Relaxed structures: P63/mmc Pt2B(10-10) on P63/mmc Ru(10-10)

3 cells of Pt2B(10-10) on 8 of Ru(10-10), with [1-210] along [1-21-6]; the film is strained by +2.7% and −0.9% in the plane and −1.4% along its normal. The learned potential PET-MAD placed the film on the substrate, for up to three pairs of terminations. DFT then relaxed up to 6 Å on each side of the interface, with the rest of the substrate held and the rest of the film rigid, and the same atoms of each slab alone.

The interface (30 B, 60 Pt and 80 Ru atoms), relaxed in r2SCAN+rVV10:
170
Lattice="2.6992 8.5338 0 -10.7966 0 0 0 0 35.84" pbc="T T F"
Ru -8.097 3.196 6.663
Ru -5.397 3.196 6.663
Ru -2.698 3.196 6.663
Ru 0.001 3.196 6.663
Ru -8.097 7.463 6.663
Ru -5.397 7.463 6.663
Ru -2.698 7.463 6.663
Ru 0.001 7.463 6.663
Ru -9.445 1.063 7.325
Ru -6.746 1.063 7.325
Ru -4.047 1.063 7.325
Ru -1.348 1.063 7.325
Ru -6.746 5.33 7.325
Ru -4.047 5.33 7.325
Ru -1.348 5.33 7.325
Ru 1.352 5.33 7.325
Ru -9.448 3.199 8.849
Ru -6.749 3.199 8.849
Ru -4.05 3.199 8.849
Ru -1.35 3.199 8.849
Ru -6.749 7.466 8.849
Ru -4.05 7.466 8.849
Ru -1.35 7.466 8.849
Ru 1.349 7.466 8.849
Ru -8.098 1.065 9.618
Ru -5.399 1.065 9.618
Ru -2.699 1.065 9.618
Ru 0 1.065 9.618
Ru -8.098 5.332 9.618
Ru -5.399 5.332 9.618
Ru -2.699 5.332 9.618
Ru 0 5.332 9.618
Ru -8.098 3.2 11.203
Ru -5.399 3.2 11.203
Ru -2.7 3.2 11.203
Ru -0.001 3.2 11.203
Ru -8.098 7.466 11.203
Ru -5.399 7.466 11.203
Ru -2.7 7.466 11.203
Ru -0.001 7.466 11.203
Ru -9.447 1.062 11.969
Ru -6.744 1.062 11.967
Ru -4.055 1.063 11.977
Ru -1.356 1.06 11.965
Ru -6.747 5.334 11.959
Ru -4.045 5.328 11.971
Ru -1.344 5.338 11.971
Ru 1.347 5.331 11.966
Ru -6.76 3.188 13.524
Ru -1.34 3.201 13.531
Ru 1.353 7.449 13.546
Ru -6.74 7.46 13.539
Ru -9.455 3.196 13.551
Ru -4.047 3.185 13.57
Ru -4.03 7.468 13.557
Ru -1.358 7.464 13.581
Ru -8.094 1.063 14.274
Ru -5.416 1.064 14.325
Ru -2.69 1.062 14.313
Ru -0.026 1.053 14.281
Ru -8.079 5.33 14.288
Ru -5.394 5.318 14.284
Ru -2.692 5.323 14.303
Ru -0.002 5.326 14.315
Ru -8.092 3.201 15.798
Ru -0.011 3.195 15.803
Ru 0.001 7.447 15.837
Ru -8.106 7.451 15.81
Ru -5.37 7.475 15.79
Ru -5.47 3.17 15.863
Ru -2.65 3.199 15.858
Ru -2.68 7.457 15.866
Ru -6.714 5.393 16.533
Ru -9.481 1.033 16.55
Ru -1.357 0.99 16.565
Ru -4.029 1.158 16.644
Ru -4.039 5.262 16.574
Ru -1.32 5.32 16.619
Ru -6.833 1.048 16.681
Ru 1.398 5.291 16.659
B -4.094 3.253 17.594
B -5.419 0.451 18.091
B -3.028 6.138 18.15
Pt -6.52 7.446 18.235
Pt -1.298 7.444 18.277
Pt 1.421 7.446 18.339
Pt -0.423 2.59 18.364
Pt -7.603 3.801 18.359
B 0.14 0.551 18.527
B -7.907 5.875 18.495
Pt -2.566 4.093 18.796
Pt -8.542 1.414 18.926
Pt -5.418 2.333 18.943
Pt -0.004 5.163 18.982
B -9.475 3.448 19.129
Pt -2.877 1.23 19.223
Pt -4.992 5.174 19.153
Pt -3.909 7.764 19.214
Pt -7.223 5.683 20.537
Pt -0.602 0.683 20.567
B -4.274 1.721 20.739
B -3.518 4.623 20.687
B -2.554 7.428 20.779
Pt -7.871 2.909 20.995
Pt 0.178 3.434 21.006
Pt 1.029 6.55 20.981
Pt -6.123 8.312 20.962
Pt -1.709 5.595 21.445
Pt -6.065 0.801 21.596
B -9.643 1.633 21.59
Pt -2.535 2.854 21.562
Pt -5.204 3.533 21.566
B -8.855 4.702 21.592
B -7.94 7.441 21.584
Pt -0.839 8.378 21.579
Pt -4.308 6.38 21.689
B -4.755 0.328 23.298
Pt -8.373 1.364 23.301
Pt -0.237 2.124 23.302
B -3.855 3.172 23.298
Pt -7.473 4.209 23.301
Pt 0.662 4.969 23.302
B -2.955 6.017 23.298
Pt -6.574 7.053 23.301
Pt 1.562 7.813 23.302
B -10.152 0.326 24.104
Pt -2.973 1.367 24.105
Pt -5.635 2.126 24.102
B -9.252 3.171 24.104
Pt -2.073 4.212 24.105
Pt -4.736 4.971 24.102
B -8.352 6.016 24.104
Pt -1.173 7.056 24.105
Pt -3.836 7.816 24.102
Pt -0.659 0.715 25.811
Pt -7.96 2.759 25.814
Pt 0.241 3.559 25.811
Pt -7.061 5.603 25.814
Pt 1.14 6.404 25.811
Pt -6.161 8.448 25.814
B -4.305 1.747 25.867
B -3.406 4.592 25.867
B -2.506 7.436 25.867
Pt -6.106 0.748 26.5
Pt -2.505 2.747 26.501
Pt -5.206 3.592 26.5
Pt -1.606 5.592 26.501
Pt -4.306 6.437 26.5
Pt -0.706 8.436 26.501
B -9.705 1.738 26.666
B -8.805 4.583 26.666
B -7.905 7.427 26.666
Pt -8.389 1.311 28.442
Pt -0.214 2.147 28.435
Pt -7.489 4.156 28.442
Pt 0.686 4.992 28.435
Pt -6.589 7 28.442
Pt 1.586 7.837 28.435
B -10.149 0.306 28.837
B -9.249 3.151 28.837
B -8.35 5.996 28.837
Pt -2.981 1.315 28.902
Pt -5.609 2.162 28.902
Pt -2.081 4.16 28.902
Pt -4.71 5.006 28.902
Pt -1.181 7.004 28.902
Pt -3.81 7.851 28.902
B -4.746 0.316 29.21
B -3.847 3.16 29.21
B -2.947 6.005 29.21

The strained slab of P63/mmc Pt2B(10-10) alone (30 B and 60 Pt atoms), relaxed in r2SCAN+rVV10:
90
Lattice="2.6992 8.5338 0 -10.7966 0 0 0 0 25.6" pbc="T T F"
B -10.145 0.283 7.368
B -9.246 3.128 7.369
B -8.346 5.972 7.37
B -4.749 0.275 7.647
B -3.85 3.119 7.647
B -2.95 5.964 7.647
Pt -8.379 1.269 7.673
Pt -0.214 2.143 7.674
Pt -7.48 4.113 7.673
Pt 0.686 4.988 7.674
Pt -6.58 6.958 7.673
Pt 1.586 7.833 7.674
Pt -3.013 1.275 8.088
Pt -5.589 2.119 8.079
Pt -2.114 4.119 8.089
Pt -4.69 4.964 8.079
Pt -1.214 6.964 8.088
Pt -3.79 7.809 8.079
B -4.313 1.705 9.858
B -3.413 4.549 9.858
B -2.513 7.394 9.858
Pt -0.725 0.716 10.034
Pt -7.899 2.704 10.034
Pt 0.175 3.561 10.033
Pt -7 5.548 10.034
Pt 1.075 6.405 10.034
Pt -6.1 8.393 10.034
Pt -6.051 0.683 10.7
B -9.711 1.709 10.666
Pt -2.578 2.727 10.706
Pt -5.152 3.528 10.699
B -8.812 4.554 10.666
Pt -1.679 5.572 10.706
Pt -4.252 6.372 10.7
B -7.912 7.399 10.666
Pt -0.779 8.416 10.706
B -4.765 0.29 12.398
Pt -8.384 1.327 12.401
Pt -0.248 2.087 12.402
B -3.866 3.135 12.398
Pt -7.484 4.172 12.401
Pt 0.652 4.932 12.402
B -2.966 5.98 12.398
Pt -6.584 7.016 12.401
Pt 1.551 7.776 12.402
B -10.162 0.289 13.205
Pt -2.983 1.33 13.205
Pt -5.646 2.089 13.202
B -9.263 3.134 13.205
Pt -2.083 4.175 13.205
Pt -4.746 4.934 13.202
B -8.363 5.979 13.205
Pt -1.184 7.019 13.205
Pt -3.846 7.778 13.202
Pt -0.67 0.678 14.911
Pt -7.971 2.722 14.914
Pt 0.23 3.522 14.911
Pt -7.071 5.566 14.914
Pt 1.13 6.367 14.911
Pt -6.171 8.411 14.914
B -4.316 1.71 14.967
B -3.416 4.555 14.967
B -2.517 7.399 14.967
Pt -6.116 0.711 15.601
Pt -2.516 2.71 15.601
Pt -5.216 3.555 15.601
Pt -1.616 5.554 15.601
Pt -4.317 6.4 15.601
Pt -0.717 8.399 15.601
B -9.715 1.701 15.767
B -8.816 4.545 15.767
B -7.916 7.39 15.767
Pt -8.399 1.274 17.542
Pt -0.224 2.11 17.535
Pt -7.5 4.119 17.542
Pt 0.676 4.955 17.535
Pt -6.6 6.963 17.542
Pt 1.575 7.8 17.535
B -10.16 0.269 17.937
B -9.26 3.114 17.937
B -8.36 5.959 17.937
Pt -2.991 1.278 18.002
Pt -5.62 2.124 18.002
Pt -2.092 4.123 18.002
Pt -4.72 4.969 18.002
Pt -1.192 6.967 18.002
Pt -3.82 7.814 18.002
B -4.757 0.279 18.31
B -3.857 3.123 18.31
B -2.958 5.968 18.31
